Relaxed surfaces of NiBe (Pm-3m)

Miller indices refer to the conventional cell with roughly a = 2.6 Å. A slab's termination, or an adsorbate's site, needn't be the most stable one. Unless it was free, the lattice is the bulk crystal's, which may come from another functional.

A (110) slab (8 Be and 8 Ni atoms), relaxed in r2SCAN:
16
Lattice="2.5882 0 0 0 3.6603 0 0 0 26.7912" pbc="T T F"
Be 1.294 1.83 6.938
Ni 0 0 7.064
Be 1.294 0 8.821
Ni 0 1.83 8.823
Be 1.294 1.83 10.638
Ni 0 0 10.66
Be 1.294 0 12.479
Ni 0 1.83 12.484
Ni 0 0 14.307
Be 1.294 1.83 14.312
Ni 0 1.83 16.131
Be 1.294 0 16.154
Ni 0 0 17.968
Be 1.294 1.83 17.97
Ni 0 1.83 19.727
Be 1.294 0 19.853

A (110) slab with Be2 beyond the crystal's formula (16 Be and 14 Ni atoms), relaxed in r2SCAN:
30
Lattice="2.5882 0 0 0 7.3207 0 0 0 26.7912" pbc="T T F"
Be 1.294 0.142 7.109
Ni 0 1.838 7.077
Be 1.294 3.535 7.113
Be 1.294 5.495 8.725
Be 1.294 1.834 8.84
Ni 0 3.699 8.836
Ni 0 7.291 8.832
Ni 0 5.494 10.63
Be 1.294 0.002 10.66
Ni 0 1.833 10.661
Be 1.294 3.664 10.667
Be 1.294 1.833 12.479
Ni 0 3.665 12.489
Be 1.294 5.49 12.46
Ni 0 7.318 12.485
Ni 0 1.833 14.306
Be 1.294 3.661 14.331
Ni 0 5.486 14.302
Be 1.294 7.318 14.312
Be 1.294 1.828 16.131
Be 1.294 5.487 16.124
Ni 0 7.318 16.13
Ni 0 3.657 16.161
Ni 0 1.859 17.959
Ni 0 5.452 17.955
Be 1.294 7.316 17.951
Be 1.294 3.656 18.067
Be 1.294 1.689 19.682
Be 1.294 5.615 19.678
Ni 0 7.313 19.714

A (110) slab with Ni4 beyond the crystal's formula (12 Be and 16 Ni atoms), relaxed in r2SCAN:
28
Lattice="2.5882 0 0 0 7.3207 0 0 0 24.961" pbc="T T F"
Ni 1.294 5.49 6.766
Ni 0 0.112 7.048
Be 1.294 1.83 6.994
Ni 0 3.548 7.048
Be 1.294 3.674 8.809
Ni 0 5.49 8.807
Be 1.294 7.307 8.809
Ni 0 1.83 8.861
Be 1.294 5.49 10.616
Be 1.294 1.83 10.659
Ni 0 3.661 10.661
Ni 0 7.32 10.661
Be 1.294 0 12.48
Ni 0 1.83 12.48
Be 1.294 3.66 12.48
Ni 0 5.49 12.48
Be 1.294 1.83 14.302
Ni 0 3.661 14.3
Be 1.294 5.49 14.345
Ni 0 7.32 14.3
Ni 0 1.83 16.1
Be 1.294 3.674 16.152
Ni 0 5.49 16.154
Be 1.294 7.307 16.152
Ni 0 0.112 17.913
Ni 0 3.548 17.913
Be 1.294 1.83 17.967
Ni 1.294 5.49 18.195

A (110) slab with Be4 beyond the crystal's formula (10 Be and 6 Ni atoms), relaxed in r2SCAN:
16
Lattice="2.5882 0 0 0 3.6603 0 0 0 26.7912" pbc="T T F"
Be 1.294 1.83 7.043
Be 0 0 7.069
Be 1.294 0 8.828
Ni 0 1.83 8.805
Be 1.294 1.83 10.636
Ni 0 0 10.655
Be 1.294 0 12.484
Ni 0 1.83 12.476
Ni 0 0 14.315
Be 1.294 1.83 14.307
Ni 0 1.83 16.136
Be 1.294 0 16.155
Ni 0 0 17.986
Be 1.294 1.83 17.963
Be 1.294 0 19.748
Be 0 1.83 19.722

A (110) slab with Be4 beyond the crystal's formula (16 Be and 12 Ni atoms), relaxed in r2SCAN:
28
Lattice="4.483 0 0 1.4943 4.2266 0 0 0 24.961" pbc="T T F"
Be 2.241 0 6.978
Be 0.747 2.113 6.978
Be 0 0 7.117
Ni 2.989 2.113 7.059
Ni 1.44 1.018 8.813
Be 3.694 1.116 8.823
Be 2.284 3.11 8.823
Ni 4.537 3.208 8.813
Ni 0 0 10.645
Be 2.241 0 10.638
Be 0.747 2.113 10.638
Ni 2.989 2.113 10.666
Ni 1.494 1.057 12.48
Be 3.736 1.057 12.48
Be 2.241 3.17 12.48
Ni 4.483 3.17 12.48
Ni 0 0 14.295
Be 2.241 0 14.323
Be 0.747 2.113 14.323
Ni 2.989 2.113 14.316
Be 3.778 0.997 16.138
Ni 1.548 1.095 16.147
Ni 4.429 3.132 16.147
Be 2.199 3.23 16.138
Be 2.989 2.113 17.843
Ni 0 0 17.902
Be 2.241 0 17.983
Be 0.747 2.113 17.983
